Relaxed structures: Pmmn Cu3Sn(001) on R-3c TeO3(11-20)

3 cells of Cu3Sn(001) on 2 of TeO3(11-20), with [1-10] along [2-201]; the film is strained by +3.3% and +1.5% in the plane and −2.9% along its normal. The learned potential PET-MAD placed the film on the substrate, for up to three pairs of terminations. DFT then relaxed up to 6 Å on each side of the interface, with the rest of the substrate held and the rest of the film rigid, and the same atoms of each slab alone.

The interface (54 Cu, 96 O, 18 Sn and 32 Te atoms), relaxed in r2SCAN+rVV10:
200
Lattice="0.579 7.096 0 -10.3623 0 0 0 0 48" pbc="T T F"
O -8.344 4.257 7.346
O -3.162 4.257 7.346
O -6.312 6.38 7.359
O -1.131 6.38 7.359
O -7.629 1.771 8.081
O -2.448 1.771 8.081
Te -7.554 3.589 8.803
Te -2.373 3.589 8.803
Te -7.122 7.051 8.804
Te -1.941 7.051 8.804
O -9.447 0.445 9.509
O -4.266 0.445 9.509
O -5.807 3.103 9.507
O -0.626 3.103 9.507
O -7.344 5.32 9.691
O -2.162 5.32 9.691
O -6.762 0.578 10.345
O -1.581 0.578 10.345
O -8.492 2.97 10.347
O -3.311 2.97 10.347
O -4.752 5.321 10.466
O 0.429 5.321 10.466
Te -4.92 3.556 11.202
Te 0.261 3.556 11.202
Te -9.757 7.085 11.2
Te -4.576 7.085 11.2
O -5.038 1.774 11.903
O 0.143 1.774 11.903
O -6.556 4.053 12.054
O -1.375 4.053 12.054
O -8.121 6.593 12.055
O -2.94 6.593 12.055
O -9.123 4.075 12.779
O -3.942 4.075 12.779
O -5.55 6.572 12.782
O -0.369 6.572 12.782
O -7.626 1.774 12.946
O -2.445 1.774 12.946
Te -7.772 0 13.671
Te -2.591 0 13.671
Te -7.482 3.548 13.671
Te -2.301 3.548 13.671
O -7.337 5.322 14.358
O -2.156 5.322 14.358
O -9.39 0.499 14.549
O -4.209 0.499 14.549
O -5.863 3.049 14.549
O -0.682 3.049 14.549
O -6.8 0.499 15.235
O -1.619 0.499 15.235
O -8.454 3.049 15.235
O -3.273 3.049 15.235
O -4.747 5.322 15.426
O 0.434 5.322 15.426
Te -5.181 0 16.113
Te 0 0 16.113
Te -4.892 3.548 16.113
Te 0.289 3.548 16.113
O -5.036 1.774 16.799
O 0.145 1.774 16.799
O -6.51 4.047 16.99
O -1.329 4.047 16.99
O -8.165 6.597 16.99
O -2.983 6.597 16.99
O -9.101 4.047 17.677
O -3.92 4.047 17.677
O -5.574 6.597 17.677
O -0.393 6.597 17.677
O -7.627 1.774 17.868
O -2.446 1.774 17.868
Te -7.772 0 18.554
Te -2.591 0 18.554
Te -7.482 3.548 18.554
Te -2.301 3.548 18.554
O -7.337 5.322 19.241
O -2.156 5.322 19.241
O -9.39 0.499 19.432
O -4.209 0.499 19.432
O -5.863 3.049 19.432
O -0.682 3.049 19.432
O -6.8 0.499 20.118
O -1.619 0.499 20.118
O -8.454 3.049 20.118
O -3.273 3.049 20.118
O -4.747 5.322 20.309
O 0.434 5.322 20.309
Te -5.181 0 20.996
Te 0 0 20.996
Te -4.892 3.548 20.996
Te 0.289 3.548 20.996
O -10.196 1.767 21.694
O -5.035 1.772 21.698
O -1.33 4.045 21.92
O -6.492 4.058 21.931
O -8.157 6.575 21.887
O -2.989 6.577 21.905
O -9.11 4.011 22.61
O -3.95 4.027 22.588
O -5.537 6.603 22.594
O -0.367 6.605 22.587
O -2.419 1.754 22.74
O -7.588 1.784 22.787
Te -7.748 0.005 23.425
Te -2.575 0 23.454
Te -2.336 3.526 23.472
Te -7.471 3.566 23.492
O -2.136 5.329 24.179
O -7.314 5.358 24.202
O -9.332 0.637 24.335
O -4.165 0.603 24.384
O -0.676 2.949 24.36
O -5.924 3.024 24.527
O -9.87 5.299 24.83
O -4.71 5.356 25.03
O -6.835 0.507 25.068
O -1.613 0.461 25.096
O -3.213 3.11 25.087
O -8.443 3.091 25.349
Te -9.708 6.983 25.794
Te 0.109 3.715 25.883
Te -4.596 7.066 25.883
Te -4.971 3.727 26.026
O -10.153 1.767 26.84
O -5.829 1.907 27.053
O -6.457 4.559 27.058
Sn -7.893 2.131 27.333
O -8.038 0.112 27.57
O -3.113 0.336 27.675
O -1.86 4.681 27.66
Cu -5.878 6.2 28.222
Sn -0.886 6.38 28.355
Sn -3.74 4.259 28.596
Cu -2.784 1.861 28.745
Cu -9.162 4.031 28.886
Cu -0.045 1.604 28.968
Cu -6.711 4.053 29.035
Cu -5.396 1.892 29.051
Cu -8.268 6.56 29.174
Cu -3.661 6.786 29.163
Cu -1.22 3.769 29.296
Cu -8.086 2.251 30.093
Cu -6.741 0.317 30.552
Cu 0.26 5.491 30.579
Cu -1.687 0.647 30.701
Cu -4.884 5.292 30.686
Cu -3.126 2.985 30.826
Cu -5.852 2.935 31.24
Cu -2.248 5.409 31.167
Cu -9.452 0.542 31.33
Sn -7.498 5.167 31.313
Sn -0.359 2.921 31.422
Sn -4.284 0.662 31.499
Sn -7.629 1.732 32.897
Sn -4.002 4.138 32.98
Sn -0.375 6.485 32.977
Cu -2.42 1.799 33.103
Cu -5.554 6.471 33.079
Cu -9.15 4.155 33.189
Cu -5.057 1.752 33.762
Cu 0.12 1.758 33.763
Cu -6.595 4.124 33.763
Cu -1.41 4.118 33.762
Cu -8.125 6.483 33.762
Cu -2.948 6.489 33.763
Cu -6.885 0.575 35.252
Cu -1.697 0.569 35.253
Cu -8.412 2.934 35.253
Cu -3.238 2.941 35.252
Cu -4.765 5.299 35.253
Cu 0.41 5.306 35.252
Cu -9.474 0.573 35.922
Cu -5.827 2.938 35.922
Cu -2.179 5.303 35.922
Sn -4.291 0.573 36.041
Sn -0.644 2.938 36.041
Sn -7.359 5.304 36.041
Sn -7.652 1.755 37.597
Sn -4.004 4.121 37.597
Sn -0.357 6.486 37.597
Cu -2.472 1.756 37.735
Cu -9.188 4.122 37.735
Cu -5.541 6.487 37.735
Cu -5.025 1.698 38.331
Cu 0.083 1.812 38.334
Cu -1.378 4.063 38.331
Cu -6.633 4.177 38.334
Cu -8.093 6.428 38.331
Cu -2.985 6.543 38.334
Cu -6.885 0.575 39.881
Cu -1.702 0.571 39.88
Cu -8.417 2.936 39.88
Cu -3.238 2.94 39.881
Cu -4.77 5.301 39.88
Cu 0.409 5.305 39.881
Cu -9.474 0.572 40.305
Cu -5.827 2.937 40.305
Cu -2.18 5.302 40.305
Sn -4.297 0.576 40.725
Sn -0.65 2.941 40.725
Sn -7.365 5.307 40.725

The strained slab of Pmmn Cu3Sn(001) alone (54 Cu and 18 Sn atoms), relaxed in r2SCAN+rVV10:
72
Lattice="0.579 7.096 0 -10.3623 0 0 0 0 25.6" pbc="T T F"
Sn -7.631 1.771 6.497
Sn -3.984 4.136 6.497
Sn -0.337 6.502 6.497
Cu -2.45 1.771 7.03
Cu -9.165 4.136 7.03
Cu -5.518 6.502 7.03
Cu -10.183 1.693 7.438
Cu -5.079 1.849 7.438
Cu -6.536 4.059 7.438
Cu -1.432 4.214 7.438
Cu -2.889 6.424 7.438
Cu -8.148 6.58 7.438
Cu -1.625 0.494 8.943
Cu -6.922 0.683 8.943
Cu -8.34 2.859 8.943
Cu -3.275 3.049 8.943
Cu -4.693 5.224 8.943
Cu 0.372 5.414 8.943
Sn -4.273 0.589 9.627
Sn -0.626 2.954 9.627
Sn -7.341 5.319 9.627
Cu -9.454 0.588 9.652
Cu -5.807 2.954 9.652
Cu -2.16 5.319 9.652
Sn -7.631 1.771 11.293
Cu -2.45 1.771 11.333
Cu -9.165 4.136 11.333
Sn -3.983 4.136 11.293
Cu -5.517 6.501 11.333
Sn -0.336 6.502 11.293
Cu -5.038 1.768 12.038
Cu 0.139 1.775 12.038
Cu -6.576 4.14 12.038
Cu -1.391 4.134 12.038
Cu -8.106 6.499 12.038
Cu -2.929 6.505 12.038
Cu -6.866 0.592 13.527
Cu -1.678 0.585 13.528
Cu -8.393 2.95 13.528
Cu -3.219 2.957 13.527
Cu -4.746 5.315 13.528
Cu 0.428 5.322 13.527
Cu -9.455 0.589 14.197
Cu -5.808 2.954 14.197
Cu -2.16 5.319 14.197
Sn -4.272 0.589 14.316
Sn -0.625 2.954 14.316
Sn -7.34 5.32 14.316
Sn -7.633 1.772 15.872
Sn -3.985 4.137 15.872
Sn -0.338 6.502 15.872
Cu -2.453 1.773 16.01
Cu -9.169 4.138 16.01
Cu -5.522 6.503 16.01
Cu -5.006 1.714 16.606
Cu 0.102 1.828 16.609
Cu -1.359 4.079 16.606
Cu -6.614 4.194 16.609
Cu -8.074 6.445 16.606
Cu -2.966 6.559 16.609
Cu -6.866 0.591 18.156
Cu -1.683 0.587 18.155
Cu -8.398 2.952 18.155
Cu -3.219 2.956 18.156
Cu -4.751 5.317 18.155
Cu 0.428 5.321 18.156
Cu -9.455 0.588 18.58
Cu -5.808 2.953 18.58
Cu -2.161 5.318 18.58
Sn -4.278 0.592 19
Sn -0.631 2.958 19
Sn -7.346 5.323 19
